Relaxed structures from a DFT study of an extra F atom in amorphous Ta2N

They can include metastable forms, forms that only their symmetry keeps from distorting, and reference structures, such as a clean host or a free molecule. Many lattices were held, and may come from another functional. Learned potentials proposed many of the starting structures, and made any amorphous part.

A cell of the glass after its guest was taken out (36 N and 72 Ta atoms), relaxed in r2SCAN:
108
Lattice="11.5272 -0.1312 -0.1711 -0.134 11.6302 0.1434 -0.1839 0.1497 11.1985" pbc="T T T"
N 4.29 2.082 0.037
N 0.584 0.196 0.185
Ta 1.903 1.931 0.258
Ta 11.102 6.789 0.284
Ta 10.676 3.845 0.432
Ta 6.725 7.919 0.49
N 8.61 3.717 0.558
Ta 4.407 6.267 0.582
N 5.178 4.392 0.781
Ta 2.244 8.263 0.796
Ta 1.81 4.97 0.907
N 8.917 7.579 0.868
Ta 5.83 1.073 1.027
Ta 4.697 10.082 0.966
Ta 10.688 1.133 1.154
N 0.21 8.747 1.216
N 2.696 10.313 1.573
Ta 8.625 5.658 1.656
Ta 3.816 3.219 1.811
N 4.132 7.93 1.842
Ta 8.366 11.356 1.924
Ta 0.657 10.684 2.062
Ta 8.156 2.569 2.302
N 10.514 3.108 2.4
Ta 5.995 4.768 2.741
Ta 8.413 8.612 2.666
Ta 3.155 0.387 2.795
N 7.044 0.869 2.811
N 2.247 4.281 2.908
Ta 3.266 6.162 3.031
Ta 0.98 2.545 3.069
Ta 0.191 5.178 3.102
Ta 0.564 7.902 3.133
Ta 5.888 7.702 3.287
Ta 6.121 10.55 3.335
Ta 3.28 9.13 3.354
N 8.035 4.453 3.476
N 11.198 9.784 3.454
Ta 5.434 1.877 3.701
Ta 10.557 0.099 4.035
N 8.535 10.486 4.065
Ta 9.788 3.396 4.373
Ta 8.17 6.347 4.502
N 3.76 1.297 4.735
Ta 3.254 3.645 4.676
N 11.39 1.928 4.826
Ta 10.044 8.926 4.92
Ta 7.732 0.752 4.974
Ta 1.242 10.041 5.06
Ta 6.808 3.649 5.341
Ta 2.345 6.913 5.278
N 0.473 8.082 5.339
Ta 4.282 10.904 5.279
Ta 1.777 1.144 5.4
Ta 5.005 5.825 5.387
Ta 10.918 6.143 5.387
N 6.304 7.468 5.455
N 3.043 9.083 5.685
Ta 7.322 9.265 5.751
N 8.45 2.51 5.993
N 4.73 3.985 6.268
Ta 0.506 3.787 6.428
Ta 4.57 1.846 6.619
N 2.497 2.844 6.551
N 9.28 9.743 6.61
Ta 10.169 1.575 6.685
N 1.122 5.877 6.745
Ta 4.661 8.314 6.787
Ta 9.193 4.393 6.916
Ta 11.221 10.612 7.115
Ta 7.251 6.457 7.207
Ta 2.869 4.807 7.443
Ta 1.411 8.119 7.405
Ta 5.768 11.026 7.546
Ta 2.651 10.755 7.619
Ta 9.487 8.019 7.745
Ta 7.346 1.86 7.786
N 0.157 2.369 8.121
Ta 5.766 4.068 8.134
Ta 8.551 10.935 8.067
Ta 11.237 5.898 8.24
N 9.147 5.953 8.236
N 3.241 7.357 8.227
Ta 2.175 1.664 8.318
N 9.177 1.354 8.672
Ta 6.811 8.851 8.885
N 1.071 11.367 8.862
N 6.843 5.569 9.092
Ta 4.965 6.523 9.121
N 10.265 10.405 9.246
Ta 11.039 0.783 9.363
Ta 4.502 1.088 9.545
N 6.954 2.987 9.481
Ta 0.795 3.786 9.481
Ta 3.778 9.052 9.562
Ta 0.429 9.221 9.568
N 10.209 7.813 9.743
Ta 2.096 6.593 9.84
Ta 8.306 6.766 10
Ta 3.618 4.023 10.188
Ta 6.659 11.207 10.434
N 0.201 5.505 10.491
Ta 8.358 2.009 10.577
N 5.587 9.466 10.579
Ta 2.166 11.139 10.703
Ta 9.117 9.551 10.822
Ta 6.652 4.562 10.909
N 8.772 11.608 11.144

A cell of the glass with one added F atom (1 F, 36 N and 72 Ta atoms), relaxed in r2SCAN:
109
Lattice="11.5952 0.0112 0.1437 0.0127 11.5735 0.2392 0.1393 0.2396 11.2834" pbc="T T T"
Ta 4.71 2.808 0.257
N 1.536 6.355 0.342
Ta 6.47 5.424 0.448
Ta 11.168 7.282 0.531
Ta 3.64 10.301 0.503
Ta 0.78 10.276 0.599
Ta 6.385 9.987 0.795
N 6.538 1.742 0.917
Ta 3.524 5.628 0.866
Ta 9.448 9.85 0.975
N 9.301 7.631 1.261
Ta 2.286 1.266 1.419
Ta 1.095 4.156 1.398
N 10.771 5.137 1.511
N 5.089 4.396 1.659
Ta 8.224 0.653 1.859
Ta 1.855 7.677 1.938
Ta 8.655 5.433 1.992
Ta 7.418 7.856 1.982
Ta 4.9 0.677 2.064
Ta 10.037 3.02 2.234
Ta 4.513 8.011 2.286
Ta 6.783 3.185 2.485
N 7.912 10.011 2.534
Ta 11.302 0.36 2.747
Ta 3.743 3.308 2.954
Ta 2.693 10.326 3.143
Ta 11.52 9.078 3.157
Ta 5.772 5.646 3.318
F 6.599 0.377 3.405
N 8.332 2.186 3.435
Ta 11.007 5.906 3.502
N 6.359 7.664 3.719
Ta 6.092 9.868 3.755
Ta 2.149 5.473 3.868
N 0.902 7.309 3.893
N 9.897 7.945 3.927
N 5.43 3.777 4.216
N 4.199 9.036 4.219
Ta 0.423 3.091 4.334
Ta 9.124 9.915 4.263
Ta 2.515 1.151 4.391
Ta 8.686 4.019 4.545
N 2.575 3.383 4.64
Ta 9.514 1.172 4.718
Ta 8.274 6.911 4.713
Ta 2.318 8.279 5.043
N 0.447 5.079 5.06
N 2.426 10.559 5.305
Ta 0.386 10.753 5.277
Ta 5.286 7.669 5.467
Ta 5.431 2.388 5.666
N 10.321 2.799 5.741
Ta 4.229 5.038 5.695
Ta 11.023 7.932 5.7
N 8.373 11.295 5.785
Ta 4.385 10.773 5.93
N 3.773 1.229 6.024
N 7.309 2.871 6.432
Ta 10.358 5.282 6.44
Ta 7.075 9.749 6.428
Ta 2.566 3.03 6.69
Ta 6.914 5.136 6.653
Ta 1.555 5.794 6.804
Ta 11.584 1.43 7.025
N 5.094 9.084 7.099
N 5.209 6.329 7.191
Ta 7.34 0.652 7.309
Ta 9.802 10.643 7.275
Ta 9.013 7.911 7.517
Ta 9.133 3.063 7.598
Ta 0.997 8.926 7.555
N 9.512 1.037 7.703
N 0.276 10.92 7.776
Ta 3.581 7.652 7.861
Ta 4.169 1.103 8.05
N 1.873 1.689 8.134
Ta 6.506 7.721 8.276
Ta 6.303 2.997 8.455
Ta 0.383 3.606 8.491
N 1.551 7.112 8.51
N 10.151 4.681 8.591
N 2.747 9.503 8.561
Ta 11.084 6.672 8.828
Ta 8.172 5.301 9.042
Ta 4.821 10.144 8.95
Ta 5.026 5.441 9.197
Ta 1.881 11.293 9.166
Ta 7.826 9.998 9.415
N 4.705 2.103 9.712
Ta 10.785 9.551 9.708
Ta 9.306 0.821 9.758
Ta 1.974 5.533 9.844
Ta 2.581 2.588 9.998
N 3.699 6.928 9.992
Ta 6.296 0.805 10.245
N 6.478 4.255 10.165
Ta 2.33 8.459 10.373
N 3.612 4.42 10.45
N 0.836 3.689 10.623
Ta 8.703 7.599 10.555
N 1.88 0.737 10.79
Ta 10.553 4.748 10.816
Ta 5.434 7.963 10.753
N 10.861 11.312 10.923
Ta 8.146 3.134 11.111
N 8.587 5.376 11.123
N 8.085 11.306 11.25
Ta 11.402 1.744 11.379
